Relaxed structures: P6322 Ni3N(0001) on Fm-3m Na2Te(111)

4 cells of Ni3N(0001) on 3 of Na2Te(111), with [2-1-10] along [1-21]; the film is strained by −3.2% and −3.2% in the plane and +4.2% along its normal. The learned potential PET-MAD placed the film on the substrate, for up to three pairs of terminations. DFT then relaxed up to 6 Å on each side of the interface, with the rest of the substrate held and the rest of the film rigid, and the same atoms of each slab alone.

The interface (24 N, 30 Na, 72 Ni and 15 Te atoms), relaxed in r2SCAN+rVV10:
141
Lattice="0 8.8469 0 -7.6616 -4.4234 0 0 0 44.8" pbc="T T F"
Na -5.106 -2.946 6.686
Na -7.659 1.477 6.686
Na -2.552 1.477 6.686
Te -7.657 -1.472 7.555
Te -2.55 -1.472 7.555
Te -5.104 2.951 7.555
Na -7.655 -4.418 8.656
Na -5.101 0.006 8.656
Na -2.547 4.429 8.656
Na -5.112 2.946 10.718
Na -0.004 2.945 10.718
Na -2.558 7.369 10.718
Te -5.108 0 11.766
Te 0 0 11.766
Te -2.554 4.423 11.766
Na -5.108 -2.949 12.809
Na -2.554 1.475 12.809
Na 0 5.898 12.809
Na -5.108 0 14.894
Na 0 0 14.894
Na -2.554 4.423 14.894
Te -5.108 -2.949 15.937
Te -2.554 1.475 15.937
Te 0 5.898 15.937
Na -2.554 -1.475 16.98
Na -5.108 2.949 16.98
Na 0 2.949 16.98
Na -5.108 -2.949 19.065
Na -2.554 1.475 19.065
Na 0 5.898 19.065
Te -2.554 -1.474 20.107
Te -5.108 2.949 20.107
Te 0 2.949 20.107
Na -5.106 0.002 20.988
Na -0.006 0.004 20.992
Na -2.558 4.42 20.988
Na -2.577 -1.475 23.381
Na -5.153 2.963 23.382
Na -0.022 2.976 23.387
Na -2.588 1.49 23.755
Na -5.141 -2.933 23.877
Na -0.035 5.911 23.88
Te -5.119 0.017 24.019
Te -0.045 0.031 24.03
Te -2.597 4.419 24.016
Ni -3.898 0.763 26.211
Ni -1.325 0.756 26.211
Ni -2.606 2.984 26.208
Ni -6.455 -3.606 26.299
Ni -5.111 -1.459 26.298
Ni -6.418 0.809 26.296
Ni -3.92 5.139 26.301
Ni -1.309 5.143 26.288
Ni -0.108 7.394 26.291
Ni -2.597 -1.375 26.369
Ni -5.111 2.93 26.368
Ni -0.126 2.948 26.371
N -2.608 1.5 27.25
N -6.449 -0.713 27.276
N -6.436 3.704 27.277
N -2.606 5.933 27.276
Ni -6.406 -2.197 28.431
Ni -3.912 -2.212 28.428
Ni -5.168 0.035 28.444
Ni -2.589 0.028 28.432
Ni -0.063 0.009 28.444
Ni -6.424 2.222 28.433
Ni -3.89 2.215 28.433
Ni -1.344 2.246 28.432
Ni -2.592 4.445 28.442
Ni -0.072 4.438 28.434
Ni -5.169 4.481 28.428
Ni -1.327 6.676 28.43
N -3.879 -0.715 29.516
N -0.055 1.504 29.517
N -3.888 3.705 29.514
N -0.055 5.922 29.532
Ni -6.414 -3.649 30.619
Ni -5.16 -1.479 30.62
Ni -2.579 -1.445 30.605
Ni -1.329 0.737 30.616
Ni -6.413 0.778 30.621
Ni -3.904 0.772 30.618
Ni -5.17 2.943 30.602
Ni -2.589 2.984 30.617
Ni -0.074 2.994 30.605
Ni -3.908 5.195 30.618
Ni -1.33 5.153 30.62
Ni -0.082 7.412 30.62
N -6.438 -0.714 31.707
N -2.607 1.497 31.707
N -6.438 3.709 31.707
N -2.607 5.921 31.707
Ni -6.413 -2.201 32.81
Ni -3.91 -2.205 32.809
Ni -2.582 0.011 32.81
Ni -0.079 0.007 32.809
Ni -5.164 0.052 32.811
Ni -6.413 2.223 32.81
Ni -3.91 2.219 32.809
Ni -1.333 2.264 32.811
Ni -2.582 4.434 32.81
Ni -0.079 4.43 32.809
Ni -5.164 4.476 32.811
Ni -1.333 6.687 32.811
N -3.884 -0.714 33.903
N -0.053 1.498 33.903
N -3.884 3.71 33.903
N -0.053 5.921 33.903
Ni -6.411 -3.657 34.993
Ni -5.169 -1.479 34.99
Ni -2.58 -1.445 34.993
Ni -1.339 0.732 34.99
Ni -6.411 0.766 34.993
Ni -3.904 0.781 34.99
Ni -5.169 2.944 34.99
Ni -2.58 2.978 34.993
Ni -0.073 2.993 34.99
Ni -3.904 5.205 34.99
Ni -1.339 5.156 34.99
Ni -0.073 7.417 34.99
N -6.437 -0.715 36.115
N -2.607 1.497 36.115
N -6.437 3.709 36.115
N -2.607 5.92 36.115
Ni -6.439 -2.224 37.205
Ni -3.913 -2.173 37.206
Ni -5.13 0.038 37.203
Ni -2.608 -0.012 37.205
Ni -0.082 0.039 37.206
Ni -6.439 2.2 37.205
Ni -3.913 2.251 37.206
Ni -1.299 2.25 37.203
Ni -2.608 4.411 37.205
Ni -5.13 4.462 37.203
Ni -0.082 4.462 37.206
Ni -1.299 6.674 37.203
N -3.885 -0.714 38.175
N -0.054 1.498 38.175
N -3.885 3.709 38.175
N -0.054 5.921 38.175

The strained slab of P6322 Ni3N(0001) alone (24 N and 72 Ni atoms), relaxed in r2SCAN+rVV10:
96
Lattice="0 8.8469 0 -7.6616 -4.4234 0 0 0 25.6" pbc="T T F"
Ni -6.443 -3.591 6.875
Ni -5.123 -1.482 6.873
Ni -2.612 -1.38 6.875
Ni -3.952 0.735 6.877
Ni -1.293 0.729 6.873
Ni -6.443 0.832 6.875
Ni -5.123 2.941 6.873
Ni -0.121 2.946 6.877
Ni -2.612 3.044 6.875
Ni -3.952 5.158 6.877
Ni -1.293 5.153 6.873
Ni -0.121 7.37 6.877
N -6.448 -0.706 7.768
N -2.618 1.506 7.768
N -6.448 3.717 7.768
N -2.618 5.929 7.768
Ni -6.419 -2.184 8.995
Ni -3.91 -2.21 8.992
Ni -5.184 0.05 8.995
Ni -2.588 0.028 8.995
Ni -0.079 0.002 8.992
Ni -6.419 2.239 8.995
Ni -3.91 2.213 8.992
Ni -1.353 2.261 8.995
Ni -0.079 4.425 8.992
Ni -5.184 4.473 8.995
Ni -2.588 4.451 8.995
Ni -1.353 6.685 8.995
N -3.891 -0.712 10.056
N -0.06 1.5 10.056
N -3.891 3.712 10.056
N -0.06 5.924 10.056
Ni -6.424 -3.65 11.167
Ni -5.168 -1.472 11.169
Ni -2.593 -1.439 11.167
Ni -1.337 0.739 11.169
Ni -6.424 0.773 11.167
Ni -3.913 0.775 11.168
Ni -5.168 2.951 11.169
Ni -2.593 2.985 11.167
Ni -0.082 2.987 11.168
Ni -3.913 5.199 11.168
Ni -1.337 5.163 11.169
Ni -0.082 7.41 11.168
N -6.446 -0.712 12.257
N -2.615 1.5 12.257
N -6.446 3.711 12.257
N -2.615 5.923 12.257
Ni -6.421 -2.199 13.36
Ni -3.918 -2.203 13.359
Ni -2.59 0.013 13.36
Ni -0.087 0.009 13.359
Ni -5.172 0.054 13.361
Ni -6.421 2.225 13.36
Ni -3.918 2.221 13.359
Ni -1.341 2.266 13.361
Ni -2.59 4.437 13.36
Ni -0.087 4.433 13.359
Ni -5.172 4.478 13.361
Ni -1.341 6.69 13.361
N -3.892 -0.711 14.453
N -0.061 1.5 14.453
N -3.892 3.712 14.453
N -0.061 5.924 14.453
Ni -6.419 -3.655 15.543
Ni -5.177 -1.477 15.541
Ni -2.588 -1.443 15.543
Ni -1.347 0.735 15.541
Ni -6.419 0.769 15.543
Ni -3.912 0.784 15.54
Ni -5.177 2.946 15.541
Ni -2.588 2.98 15.543
Ni -0.082 2.995 15.54
Ni -3.912 5.207 15.54
Ni -1.347 5.158 15.541
Ni -0.082 7.419 15.54
N -6.445 -0.713 16.665
N -2.615 1.499 16.665
N -6.445 3.711 16.665
N -2.615 5.923 16.665
Ni -6.447 -2.221 17.755
Ni -3.921 -2.17 17.756
Ni -5.138 0.041 17.753
Ni -2.616 -0.01 17.755
Ni -0.09 0.041 17.756
Ni -6.447 2.202 17.755
Ni -3.921 2.253 17.756
Ni -1.307 2.252 17.753
Ni -2.616 4.414 17.755
Ni -5.138 4.464 17.753
Ni -0.09 4.465 17.756
Ni -1.307 6.676 17.753
N -3.893 -0.712 18.725
N -0.062 1.5 18.725
N -3.893 3.712 18.725
N -0.062 5.923 18.725

The interface (24 N, 30 Na, 72 Ni and 15 Te atoms), relaxed in r2SCAN+rVV10:
141
Lattice="0 8.8469 0 -7.6616 -4.4234 0 0 0 46.08" pbc="T T F"
Na -5.106 -2.946 6.763
Na -7.659 1.477 6.763
Na -2.552 1.477 6.763
Te -7.657 -1.472 7.632
Te -2.55 -1.472 7.632
Te -5.104 2.951 7.632
Na -7.655 -4.418 8.733
Na -5.101 0.006 8.733
Na -2.547 4.429 8.733
Na -5.112 2.946 10.795
Na -0.004 2.945 10.795
Na -2.558 7.369 10.795
Te -5.108 0 11.843
Te 0 0 11.843
Te -2.554 4.423 11.843
Na -5.108 -2.949 12.886
Na -2.554 1.475 12.886
Na 0 5.898 12.886
Na -5.108 0 14.971
Na 0 0 14.971
Na -2.554 4.423 14.971
Te -5.108 -2.949 16.014
Te -2.554 1.475 16.014
Te 0 5.898 16.014
Na -2.554 -1.475 17.056
Na -5.108 2.949 17.056
Na 0 2.949 17.056
Na -5.108 -2.949 19.142
Na -2.554 1.475 19.142
Na 0 5.898 19.142
Te -2.554 -1.474 20.184
Te -5.108 2.949 20.184
Te 0 2.949 20.184
Na -7.655 -4.419 21.239
Na -5.116 0.004 21.239
Na -2.555 4.415 21.238
Na -5.115 2.951 23.348
Na -2.567 -1.468 23.357
Na -0.009 2.948 23.351
Te -5.129 0.002 24.375
Te -0.006 0.013 24.38
Te -2.558 4.414 24.384
Na -5.076 -2.925 25.511
Na -2.58 1.428 25.524
Na -0.044 5.932 25.48
N -6.431 -3.618 27.474
N -2.616 -1.408 27.493
N -6.458 0.811 27.477
N -2.615 2.997 27.469
Ni -6.465 -2.155 28.448
Ni -5.169 0.091 28.429
Ni -0.03 0.052 28.437
Ni -1.331 2.3 28.45
Ni -2.633 4.466 28.433
Ni -3.862 -2.165 28.461
Ni -2.637 0.049 28.464
Ni -3.869 2.248 28.45
Ni -6.475 2.272 28.453
Ni -5.153 4.518 28.454
Ni -0.04 4.469 28.454
Ni -1.335 6.728 28.452
N -5.168 -1.401 29.528
N -1.324 0.802 29.53
N -5.163 3.014 29.527
N -1.341 5.219 29.527
Ni -5.139 -2.889 30.645
Ni -6.472 -0.691 30.642
Ni -1.305 -0.682 30.643
Ni -3.896 -0.637 30.641
Ni -5.136 1.53 30.642
Ni -2.634 1.519 30.641
Ni -0.062 1.576 30.645
Ni -6.468 3.729 30.639
Ni -1.308 3.742 30.649
Ni -3.896 3.786 30.641
Ni -2.641 5.942 30.637
Ni -0.067 5.995 30.64
N -6.444 -3.625 31.725
N -2.614 -1.411 31.723
N -6.444 0.803 31.724
N -2.617 3.012 31.725
Ni -3.888 -2.172 32.825
Ni -6.466 -2.138 32.827
Ni -0.057 0.038 32.826
Ni -5.143 0.081 32.822
Ni -2.634 0.074 32.826
Ni -3.888 2.248 32.827
Ni -6.466 2.288 32.826
Ni -1.313 2.294 32.824
Ni -5.142 4.505 32.824
Ni -2.636 4.5 32.825
Ni -0.055 4.463 32.827
Ni -1.313 6.715 32.822
N -5.166 -1.407 33.919
N -1.335 0.805 33.919
N -5.166 3.017 33.919
N -1.335 5.228 33.919
Ni -5.141 -2.897 35.01
Ni -6.472 -0.686 35.007
Ni -1.31 -0.685 35.01
Ni -3.89 -0.639 35.01
Ni -5.141 1.527 35.01
Ni -2.641 1.526 35.007
Ni -0.059 1.573 35.01
Ni -6.472 3.738 35.007
Ni -1.31 3.739 35.01
Ni -3.89 3.785 35.01
Ni -2.641 5.949 35.007
Ni -0.059 5.997 35.01
N -6.444 -3.619 36.106
N -2.613 -1.407 36.106
N -6.444 0.804 36.106
N -2.613 3.016 36.106
Ni -3.896 -2.169 37.182
Ni -6.46 -2.127 37.181
Ni -0.065 0.043 37.182
Ni -5.144 0.07 37.184
Ni -2.63 0.085 37.181
Ni -6.46 2.297 37.181
Ni -3.896 2.254 37.182
Ni -1.313 2.282 37.184
Ni -5.144 4.494 37.184
Ni -2.63 4.508 37.181
Ni -0.065 4.466 37.182
Ni -1.313 6.705 37.184
N -5.166 -1.409 38.382
N -1.336 0.803 38.382
N -5.166 3.015 38.382
N -1.336 5.227 38.382
Ni -5.16 -2.948 39.299
Ni -1.329 -0.736 39.299
Ni -6.502 -0.648 39.303
Ni -3.837 -0.635 39.301
Ni -5.16 1.475 39.299
Ni -2.672 1.564 39.303
Ni -0.006 1.577 39.301
Ni -1.329 3.687 39.299
Ni -6.502 3.775 39.303
Ni -3.837 3.789 39.301
Ni -2.672 5.987 39.303
Ni -0.006 6 39.301

The strained slab of P6322 Ni3N(0001) alone (24 N and 72 Ni atoms), relaxed in r2SCAN+rVV10:
96
Lattice="0 8.8469 0 -7.6616 -4.4234 0 0 0 25.6" pbc="T T F"
N -6.447 -3.622 6.939
N -2.616 -1.41 6.939
N -6.447 0.802 6.939
N -2.616 3.014 6.939
Ni -6.47 -2.153 7.867
Ni -3.87 -2.168 7.87
Ni -0.04 0.044 7.87
Ni -5.159 0.091 7.865
Ni -2.64 0.058 7.867
Ni -6.47 2.27 7.867
Ni -3.87 2.256 7.87
Ni -1.328 2.302 7.865
Ni -5.159 4.514 7.865
Ni -2.64 4.482 7.867
Ni -0.04 4.467 7.87
Ni -1.328 6.726 7.865
N -5.167 -1.409 8.952
N -1.336 0.803 8.952
N -5.167 3.015 8.952
N -1.336 5.226 8.952
Ni -5.139 -2.892 10.065
Ni -6.471 -0.692 10.059
Ni -1.308 -0.68 10.065
Ni -3.897 -0.635 10.06
Ni -5.139 1.532 10.065
Ni -2.64 1.52 10.059
Ni -0.066 1.576 10.06
Ni -6.471 3.731 10.059
Ni -1.308 3.744 10.065
Ni -3.897 3.788 10.06
Ni -2.64 5.943 10.059
Ni -0.066 6 10.06
N -6.448 -3.622 11.147
N -2.617 -1.41 11.147
N -6.448 0.802 11.147
N -2.617 3.014 11.147
Ni -3.89 -2.173 12.246
Ni -6.469 -2.136 12.247
Ni -0.06 0.039 12.246
Ni -5.146 0.081 12.243
Ni -2.638 0.076 12.247
Ni -6.469 2.288 12.247
Ni -3.89 2.251 12.246
Ni -1.315 2.293 12.243
Ni -5.146 4.505 12.243
Ni -2.638 4.5 12.247
Ni -0.06 4.462 12.246
Ni -1.315 6.717 12.243
N -5.169 -1.407 13.34
N -1.338 0.805 13.34
N -5.169 3.017 13.34
N -1.338 5.229 13.34
Ni -5.143 -2.896 14.431
Ni -6.474 -0.686 14.428
Ni -1.313 -0.685 14.431
Ni -3.893 -0.638 14.431
Ni -5.143 1.527 14.431
Ni -2.644 1.526 14.428
Ni -0.062 1.573 14.431
Ni -6.474 3.738 14.428
Ni -1.313 3.739 14.431
Ni -3.893 3.785 14.431
Ni -2.644 5.95 14.428
Ni -0.062 5.997 14.431
N -6.446 -3.619 15.526
N -2.615 -1.407 15.526
N -6.446 0.804 15.526
N -2.615 3.016 15.526
Ni -3.899 -2.169 16.602
Ni -6.463 -2.127 16.602
Ni -0.068 0.043 16.602
Ni -5.147 0.071 16.604
Ni -2.632 0.085 16.602
Ni -6.463 2.297 16.602
Ni -3.899 2.255 16.602
Ni -1.316 2.282 16.604
Ni -5.147 4.494 16.604
Ni -2.632 4.509 16.602
Ni -0.068 4.466 16.602
Ni -1.316 6.706 16.604
N -5.169 -1.408 17.802
N -1.338 0.803 17.802
N -5.169 3.015 17.802
N -1.338 5.227 17.802
Ni -5.163 -2.948 18.72
Ni -1.332 -0.736 18.72
Ni -6.505 -0.648 18.723
Ni -3.839 -0.635 18.721
Ni -5.163 1.476 18.72
Ni -2.674 1.564 18.723
Ni -0.008 1.577 18.721
Ni -1.332 3.687 18.72
Ni -6.505 3.776 18.723
Ni -3.839 3.789 18.721
Ni -2.674 5.987 18.723
Ni -0.008 6 18.721
